Relaxed structures: Ia-3 Gd2O3(110) on I-42d CuAlSe2(110)

2 cells of Gd2O3(110) on 4 of CuAlSe2(110), with [001] along [001]; the film is strained by +4.0% and +2.8% in the plane and −2.1% along its normal. The learned potential PET-MAD placed the film on the substrate, for up to three pairs of terminations. DFT then relaxed up to 6 Å on each side of the interface, with the rest of the substrate held and the rest of the film rigid, and the same atoms of each slab alone.

The interface (48 Al, 48 Cu, 80 Gd, 120 O and 96 Se atoms), relaxed in r2SCAN+rVV10:
392
Lattice="-8.9543 6.4109 0 -9.18 -12.8218 0 0 0 53.76" pbc="T T F"
Se -12.52 -10.387 6.577
Se -14.702 -3.976 6.577
Se -7.93 -3.976 6.577
Se -10.112 2.434 6.577
Se -17.039 -7.123 6.972
Se -10.267 -7.123 6.972
Se -12.449 -0.712 6.972
Se -5.677 -0.712 6.972
Cu -10.666 -9.418 7.584
Al -15.061 -5.982 7.617
Al -8.289 -5.982 7.617
Cu -12.848 -3.007 7.584
Cu -6.076 -3.007 7.584
Al -10.471 0.429 7.617
Al -3.699 0.429 7.617
Cu -8.258 3.404 7.584
Cu -15.594 -3.498 8.72
Cu -8.822 -3.498 8.72
Cu -11.004 2.913 8.72
Cu -4.232 2.913 8.72
Se -13.614 -7.345 8.91
Se -6.842 -7.345 8.91
Al -11.408 -6.425 8.925
Al -4.636 -6.425 8.925
Se -9.024 -0.934 8.91
Se -2.252 -0.934 8.91
Al -6.818 -0.014 8.925
Al -0.045 -0.014 8.925
Se -9.072 -10.434 8.981
Se -11.255 -4.023 8.981
Se -4.482 -4.023 8.981
Se -6.665 2.388 8.981
Cu -14.739 -6.436 10.833
Cu -7.967 -6.436 10.833
Cu -10.149 -0.025 10.833
Cu -3.377 -0.025 10.833
Se -12.497 -10.424 10.914
Al -10.236 -9.602 10.89
Se -10.254 -7.21 10.905
Se -14.679 -4.013 10.914
Se -7.907 -4.013 10.914
Al -12.419 -3.191 10.89
Al -5.647 -3.191 10.89
Se -12.436 -0.799 10.905
Se -5.664 -0.799 10.905
Se -10.089 2.398 10.914
Al -7.829 3.22 10.89
Se -7.846 5.612 10.905
Se -9.147 -10.411 12.861
Al -6.885 -9.616 12.869
Se -13.634 -7.219 12.877
Se -6.862 -7.219 12.877
Cu -11.362 -6.411 12.869
Cu -4.59 -6.411 12.869
Se -11.329 -4 12.861
Se -4.557 -4 12.861
Al -9.067 -3.205 12.869
Al -2.295 -3.206 12.869
Se -9.044 -0.808 12.877
Se -2.272 -0.808 12.877
Cu -6.772 0 12.869
Cu 0 0 12.869
Se -6.739 2.411 12.861
Al -4.477 3.205 12.869
Cu -10.271 -9.616 14.84
Se -17.01 -7.206 14.848
Se -10.238 -7.206 14.848
Al -14.748 -6.411 14.84
Al -7.976 -6.411 14.84
Se -14.725 -4.013 14.832
Se -7.953 -4.013 14.832
Cu -12.453 -3.205 14.84
Cu -5.681 -3.205 14.84
Se -12.42 -0.795 14.848
Se -5.648 -0.795 14.848
Al -10.158 0 14.84
Al -3.386 0 14.84
Se -10.135 2.398 14.832
Se -3.362 2.398 14.832
Cu -7.863 3.206 14.84
Se -9.156 -10.424 16.819
Cu -6.885 -9.616 16.811
Se -13.624 -7.206 16.803
Se -6.852 -7.206 16.803
Al -11.362 -6.411 16.811
Al -4.59 -6.411 16.811
Se -11.339 -4.013 16.819
Se -4.566 -4.013 16.819
Cu -9.067 -3.205 16.811
Cu -2.295 -3.206 16.811
Se -9.034 -0.795 16.803
Se -2.262 -0.795 16.803
Al -6.772 0 16.811
Al 0 0 16.811
Se -6.749 2.398 16.819
Cu -4.477 3.205 16.811
Se -12.533 -10.411 18.79
Al -10.271 -9.616 18.782
Se -10.248 -7.219 18.774
Cu -14.748 -6.411 18.782
Cu -7.976 -6.411 18.782
Se -14.715 -4 18.79
Se -7.943 -4 18.79
Al -12.453 -3.205 18.782
Al -5.681 -3.205 18.782
Se -12.43 -0.808 18.774
Se -5.657 -0.808 18.774
Cu -10.158 0 18.782
Cu -3.386 0 18.782
Se -10.125 2.411 18.79
Al -7.863 3.206 18.782
Se -7.84 5.603 18.774
Se -9.147 -10.411 20.745
Se -11.329 -4 20.745
Se -4.557 -4 20.745
Se -6.739 2.411 20.745
Al -6.885 -9.616 20.753
Se -13.634 -7.219 20.762
Se -6.862 -7.219 20.762
Cu -11.362 -6.411 20.753
Cu -4.59 -6.411 20.753
Al -9.067 -3.205 20.753
Al -2.295 -3.206 20.753
Se -9.044 -0.808 20.762
Se -2.272 -0.808 20.762
Cu -6.772 0 20.753
Cu 0 0 20.753
Al -4.477 3.205 20.753
Cu -10.271 -9.616 22.725
Se -17.01 -7.206 22.733
Se -10.238 -7.206 22.733
Al -14.748 -6.411 22.725
Al -7.976 -6.411 22.725
Se -14.725 -4.013 22.717
Se -7.953 -4.013 22.717
Cu -12.453 -3.205 22.725
Cu -5.681 -3.205 22.725
Se -12.42 -0.795 22.733
Se -5.648 -0.795 22.733
Al -10.158 0 22.725
Al -3.386 0 22.725
Se -10.135 2.398 22.717
Se -3.362 2.398 22.717
Cu -7.863 3.206 22.725
Se -6.817 -7.232 24.644
Se -4.522 -4.022 24.647
Al -9.188 -12.808 24.674
Se -9.182 -10.416 24.708
Se -13.618 -7.233 24.66
Al -11.368 -6.438 24.7
Se -11.357 -4.032 24.677
Cu -15.852 -3.236 24.711
Se -8.985 -0.803 24.679
Se -2.247 -0.82 24.691
Al -13.523 -0.003 24.702
Al -6.713 0.005 24.723
Se -6.725 2.391 24.666
Cu -9.079 -3.23 24.803
Cu -11.192 3.171 24.758
Cu -4.432 3.166 24.756
Cu -8.011 -6.455 26.533
Se -16.917 -7.253 26.552
Al -12.566 -3.307 26.627
Al -5.566 -3.176 26.611
Se -12.395 -0.89 26.649
Al -7.947 3.161 26.569
Al -10.349 -9.62 26.653
Se -10.251 -7.226 26.662
Cu -14.655 -6.376 26.65
Se -7.834 -4.027 26.705
Se -5.501 -0.779 26.664
Se -10.153 2.267 26.73
Se -14.839 -3.979 26.775
Cu -10.038 -0.229 26.804
Cu -3.116 -0.044 26.824
Se -3.402 2.362 26.778
Al -9.518 -2.645 27.651
Cu -0.234 0.162 28.065
Se -13.468 -7.157 28.537
Se -4.504 -4.065 28.529
Se -11.251 -4.048 28.483
Se -6.854 2.459 28.536
Se -6.964 -7.039 28.57
Cu -13.543 -0.146 28.565
Cu -6.575 0.012 28.596
Se -9.22 -10.369 28.651
Al -13.806 -9.452 28.676
Al -7.021 -9.338 28.692
Se -2.111 -0.93 28.81
Se -8.888 -0.771 28.85
Al -11.193 3.125 28.789
Cu -11.125 -6.721 28.875
O -15.337 -3.441 30.222
O -4.086 2.768 30.21
O -10.489 2.528 30.281
O -13.077 -0.445 30.426
Gd -15.055 -5.746 30.542
O -6.21 -0.139 30.503
O -10.441 -7.125 30.647
Gd -6.098 -2.441 30.553
Gd -12.994 -2.707 30.748
Gd -8.421 3.836 30.744
Gd -8.545 -5.843 30.752
Gd -3.978 0.414 30.767
Gd -11.08 -9.369 30.924
Gd -10.984 0.162 30.888
O -15.721 -7.874 31.004
O -6.677 -4.596 31.055
O -13.181 -4.99 31.248
O -11.001 -2.054 31.214
O -4.136 -1.864 31.228
O -2.007 1.25 31.275
Gd -5.39 -6.064 32.16
Gd -5.277 3.52 32.227
O -16.303 -5.239 32.317
O -9.732 -4.785 32.328
O -9.637 4.808 32.301
O -7.628 -6.989 32.383
Gd -11.641 -6.128 32.418
Gd -2.624 -2.935 32.447
O -7.264 -2.015 32.376
O -7.559 2.653 32.365
Gd -7.23 -9.327 32.469
Gd -7.134 0.314 32.488
O -9.504 -9.665 32.571
O -12.308 -8.438 32.575
O -14.018 -2.017 32.613
O -9.416 -0.047 32.568
O -12.145 1.226 32.567
Gd -9.642 -12.065 32.714
Gd -9.504 -2.467 32.735
O -4.913 1.264 32.657
O -15.175 -8.274 34.11
Gd -8.425 -5.656 34.133
O -13.09 -5.257 34.08
O -6.093 -5.066 34.122
O -3.994 -2.054 34.061
Gd -8.34 3.964 34.142
Gd -10.87 -9.122 34.35
Gd -15.318 -5.913 34.331
Gd -6.25 -2.718 34.331
O -11.125 -1.847 34.295
Gd -10.764 0.492 34.34
O -2.042 1.36 34.304
O -10.513 -6.775 34.406
O -10.396 2.851 34.415
O -15.527 -3.583 34.543
Gd -13.181 -2.965 34.548
O -17.581 -6.614 34.643
O -6.42 -0.382 34.57
Gd -4.112 0.251 34.56
O -8.501 -3.411 34.665
O -9.451 -9.817 36.023
O -7.7 -6.629 36.026
Gd -12.112 -6.159 35.964
Gd -3.045 -2.953 35.964
O -9.338 -0.201 36.023
O -7.587 2.988 36.026
O -12.212 -8.556 36.137
O -12.099 1.061 36.137
Gd -10.076 -12.11 36.191
Gd -14.515 -8.933 36.186
Gd -5.448 -5.727 36.186
Gd -9.963 -2.493 36.191
O -14.01 -1.628 36.234
O -4.943 1.577 36.234
O -14.373 -6.537 36.348
O -5.306 -3.331 36.348
Gd -7.322 -8.901 36.409
O -11.912 -3.837 36.353
O -2.845 -0.632 36.353
Gd -7.21 0.716 36.409
O -8.646 -3.587 37.734
O -8.533 6.03 37.734
Gd -10.68 -8.918 37.819
O -10.832 -6.533 37.823
Gd -10.567 0.699 37.819
O -10.719 3.083 37.823
O -15.17 -3.824 37.941
O -6.102 -0.618 37.941
Gd -8.566 -5.931 38.042
Gd -13.044 -2.728 38.041
Gd -3.977 0.477 38.041
Gd -8.454 3.685 38.042
O -11.029 -11.245 38.143
O -10.916 -1.629 38.143
O -8.485 -8.277 38.35
Gd -15.519 -6.152 38.264
O -6.3 -5.331 38.261
Gd -6.452 -2.947 38.264
O -8.372 1.34 38.35
O -6.187 4.285 38.261
O -11.824 -8.536 39.735
Gd -9.809 -2.962 39.673
O -14.172 -1.618 39.73
Gd -0.742 0.244 39.673
O -11.711 1.081 39.735
O -5.105 1.587 39.73
O -12.073 -3.829 39.849
O -3.006 -0.624 39.849
Gd -7.169 -9.373 39.892
O -13.986 -6.516 39.945
Gd -11.683 -6.138 39.898
O -4.919 -3.31 39.945
Gd -2.616 -2.933 39.898
Gd -7.056 0.243 39.892
Gd -14.085 -8.913 40.12
Gd -5.018 -5.708 40.12
O -16.749 -5.252 40.06
O -9.429 -5.238 40.057
O -7.682 -2.046 40.06
O -9.316 4.379 40.057
O -8.613 -8.482 41.443
O -8.501 1.134 41.443
O -10.684 -11.47 41.524
Gd -12.905 -2.48 41.521
O -10.571 -1.853 41.524
Gd -3.838 0.726 41.521
Gd -10.858 -9.14 41.748
Gd -15.339 -5.931 41.749
O -6.625 -5.085 41.657
Gd -6.272 -2.726 41.749
Gd -10.746 0.476 41.748
O -6.512 4.532 41.657
O -14.983 -3.576 41.84
O -5.916 -0.37 41.84
O -11.036 -6.81 41.976
Gd -8.702 -6.183 41.975
O -10.924 2.806 41.976
Gd -8.589 3.433 41.975
O -13.107 -9.798 42.056
O -12.994 -0.181 42.056
Gd -7.653 -9.352 43.327
Gd -7.54 0.264 43.327
O -13.89 -6.627 43.377
O -12.154 -3.479 43.377
O -4.823 -3.421 43.377
O -3.087 -0.274 43.377
Gd -10.027 -12.157 43.523
Gd -14.579 -8.93 43.538
Gd -5.512 -5.724 43.538
O -16.703 -5.392 43.503
Gd -9.914 -2.54 43.523
O -7.636 -2.187 43.503
O -9.546 -4.825 43.578
O -9.433 4.792 43.578
O -9.922 -9.731 43.732
O -7.441 -7.042 43.691
Gd -11.767 -5.681 43.72
Gd -2.7 -2.476 43.72
O -9.809 -0.115 43.732
O -7.329 2.574 43.691
O -15.236 -3.379 45.058
O -13.164 -0.484 45.067
O -6.169 -0.174 45.058
O -4.097 2.721 45.067
Gd -15.121 -5.778 45.17
Gd -6.054 -2.572 45.17
O -10.624 -7.02 45.284
O -10.511 2.597 45.284
Gd -13.023 -2.773 45.434
Gd -3.956 0.432 45.434
O -15.49 -8.046 45.455
Gd -8.497 -5.882 45.484
O -6.423 -4.84 45.455
Gd -8.384 3.734 45.484
O -10.771 -2.138 45.584
O -1.704 1.068 45.584
Gd -11.02 -9.346 45.696
Gd -10.907 0.271 45.696
O -12.919 -5.123 45.755
O -3.852 -1.918 45.755
O -7.436 -7.172 46.853
Gd -5.283 -6.336 46.868
O -16.323 -5.324 46.941
O -7.256 -2.119 46.941
O -7.324 2.444 46.853
Gd -5.17 3.28 46.868
Gd -7.157 -9.316 46.998
Gd -11.572 -6.216 47.002
O -9.816 -4.725 47.011
Gd -2.505 -3.01 47.002
Gd -7.044 0.3 46.998
O -9.704 4.892 47.011
O -9.428 -9.857 47.103
O -9.315 -0.24 47.103
Gd -9.432 -12.093 47.156
O -12.471 -8.232 47.175
Gd -9.319 -2.476 47.156
O -12.358 1.384 47.175
O -13.99 -2.112 47.295
O -4.923 1.093 47.295

The strained slab of Ia-3 Gd2O3(110) alone (80 Gd and 120 O atoms), relaxed in r2SCAN+rVV10:
200
Lattice="-8.9543 6.4109 0 -9.18 -12.8218 0 0 0 30.24" pbc="T T F"
O -13.098 -0.434 6.621
O -4.031 2.771 6.621
O -15.301 -3.392 6.694
O -6.233 -0.187 6.694
Gd -15.082 -5.603 6.834
Gd -6.015 -2.398 6.834
O -10.361 -7.239 6.906
O -10.248 2.378 6.906
O -15.698 -7.862 6.985
Gd -8.588 -5.907 7.016
O -6.631 -4.657 6.985
Gd -13.095 -2.624 7.003
Gd -4.028 0.581 7.003
Gd -8.475 3.71 7.016
Gd -11.146 -9.379 7.152
O -10.902 -2.094 7.214
Gd -11.033 0.237 7.152
O -1.834 1.111 7.214
O -13.059 -5.077 7.261
O -3.992 -1.871 7.261
Gd -5.374 -6.049 8.319
Gd -5.261 3.568 8.319
O -9.682 -4.819 8.499
O -9.569 4.797 8.499
O -7.595 -6.965 8.599
Gd -11.62 -6.175 8.59
O -16.286 -5.275 8.581
Gd -2.553 -2.97 8.59
O -7.219 -2.07 8.581
O -7.482 2.651 8.599
Gd -7.238 -9.312 8.682
Gd -7.125 0.305 8.682
O -9.521 -9.731 8.788
O -12.287 -8.428 8.819
O -9.408 -0.114 8.788
O -12.174 1.188 8.819
Gd -9.645 -12.075 8.898
Gd -9.532 -2.458 8.898
O -13.975 -1.96 8.883
O -4.908 1.246 8.883
O -13.079 -5.269 10.242
O -4.012 -2.064 10.242
O -15.171 -8.25 10.316
O -6.104 -5.045 10.316
Gd -8.412 -5.648 10.364
Gd -8.299 3.969 10.364
O -11.113 -1.869 10.47
O -2.046 1.336 10.47
Gd -10.854 -9.126 10.556
O -10.49 -6.776 10.619
Gd -15.316 -5.922 10.575
Gd -6.249 -2.716 10.575
Gd -10.741 0.491 10.556
O -10.377 2.84 10.619
O -15.494 -3.593 10.775
Gd -13.177 -2.978 10.769
O -6.427 -0.387 10.775
Gd -4.11 0.228 10.769
O -17.584 -6.619 10.856
O -8.516 -3.414 10.856
O -9.437 -9.825 12.226
O -7.686 -6.637 12.228
Gd -12.098 -6.167 12.166
Gd -3.031 -2.962 12.166
O -9.324 -0.209 12.226
O -7.573 2.98 12.228
O -12.198 -8.564 12.34
O -12.085 1.053 12.34
Gd -10.062 -12.117 12.393
Gd -14.501 -8.941 12.389
Gd -5.434 -5.735 12.389
Gd -9.949 -2.501 12.393
O -13.996 -1.636 12.437
O -4.929 1.569 12.437
Gd -7.309 -8.909 12.612
O -14.359 -6.544 12.55
O -11.898 -3.845 12.556
O -5.292 -3.339 12.55
O -2.831 -0.64 12.556
Gd -7.196 0.708 12.612
O -8.632 -3.595 13.937
O -8.519 6.022 13.937
Gd -10.666 -8.926 14.021
O -10.818 -6.541 14.026
Gd -10.553 0.691 14.021
O -10.705 3.075 14.026
O -15.156 -3.832 14.143
O -6.089 -0.626 14.143
Gd -8.553 -5.939 14.245
Gd -13.03 -2.736 14.243
Gd -3.963 0.469 14.243
Gd -8.44 3.677 14.245
O -11.015 -11.253 14.346
O -10.902 -1.637 14.346
Gd -15.505 -6.16 14.466
O -6.286 -5.339 14.463
Gd -6.438 -2.955 14.466
O -6.173 4.277 14.463
O -8.471 -8.285 14.552
O -8.358 1.332 14.552
O -11.811 -8.543 15.938
Gd -9.796 -2.97 15.876
O -14.158 -1.626 15.932
Gd -0.729 0.236 15.876
O -11.698 1.073 15.938
O -5.091 1.579 15.932
Gd -7.155 -9.381 16.095
O -13.972 -6.524 16.148
Gd -11.669 -6.146 16.101
O -12.06 -3.837 16.051
O -4.905 -3.318 16.148
Gd -2.602 -2.941 16.101
O -2.993 -0.632 16.051
Gd -7.042 0.235 16.095
Gd -14.072 -8.921 16.322
Gd -5.005 -5.716 16.322
O -16.735 -5.26 16.262
O -9.416 -5.245 16.26
O -7.668 -2.054 16.262
O -9.303 4.371 16.26
O -8.6 -8.49 17.645
O -8.487 1.126 17.645
O -10.67 -11.478 17.726
Gd -12.891 -2.488 17.724
O -10.557 -1.861 17.726
Gd -3.824 0.718 17.724
O -6.611 -5.093 17.86
O -6.498 4.524 17.86
Gd -10.845 -9.148 17.951
Gd -15.325 -5.94 17.952
O -14.969 -3.584 18.042
Gd -6.258 -2.734 17.952
O -5.902 -0.378 18.042
Gd -10.732 0.468 17.951
O -11.023 -6.818 18.178
Gd -8.689 -6.191 18.178
O -10.91 2.798 18.178
Gd -8.576 3.425 18.178
O -13.093 -9.806 18.259
O -12.98 -0.189 18.259
Gd -7.639 -9.36 19.53
Gd -7.526 0.256 19.53
O -13.877 -6.635 19.579
O -12.14 -3.487 19.58
O -4.81 -3.429 19.579
O -3.073 -0.282 19.58
Gd -10.013 -12.165 19.726
Gd -14.565 -8.938 19.741
Gd -5.498 -5.732 19.741
O -16.69 -5.4 19.706
Gd -9.9 -2.548 19.726
O -7.622 -2.195 19.706
O -9.532 -4.833 19.78
O -9.419 4.784 19.78
O -9.908 -9.739 19.934
O -7.428 -7.05 19.894
Gd -11.753 -5.689 19.923
Gd -2.686 -2.484 19.923
O -9.795 -0.123 19.934
O -7.315 2.566 19.894
O -15.222 -3.387 21.261
O -13.15 -0.492 21.27
O -6.155 -0.181 21.261
O -4.083 2.713 21.27
Gd -15.108 -5.786 21.373
Gd -6.04 -2.58 21.373
O -10.61 -7.028 21.486
O -10.498 2.589 21.486
Gd -13.009 -2.781 21.636
Gd -3.942 0.424 21.636
O -15.476 -8.054 21.658
Gd -8.484 -5.89 21.686
O -6.409 -4.848 21.658
Gd -8.371 3.726 21.686
O -10.758 -2.146 21.786
O -1.69 1.06 21.786
Gd -11.006 -9.354 21.898
Gd -10.893 0.263 21.898
O -12.905 -5.131 21.957
O -3.838 -1.926 21.957
O -7.423 -7.18 23.055
Gd -5.269 -6.344 23.071
O -16.31 -5.332 23.143
O -7.242 -2.127 23.143
O -7.31 2.436 23.055
Gd -5.156 3.272 23.071
Gd -7.143 -9.325 23.2
Gd -11.558 -6.224 23.204
O -9.803 -4.733 23.214
Gd -2.491 -3.018 23.204
Gd -7.03 0.292 23.2
O -9.69 4.883 23.214
O -9.415 -9.865 23.305
O -9.302 -0.248 23.305
Gd -9.419 -12.101 23.358
O -12.457 -8.24 23.377
Gd -9.306 -2.484 23.358
O -12.345 1.376 23.377
O -13.976 -2.12 23.497
O -4.909 1.085 23.497
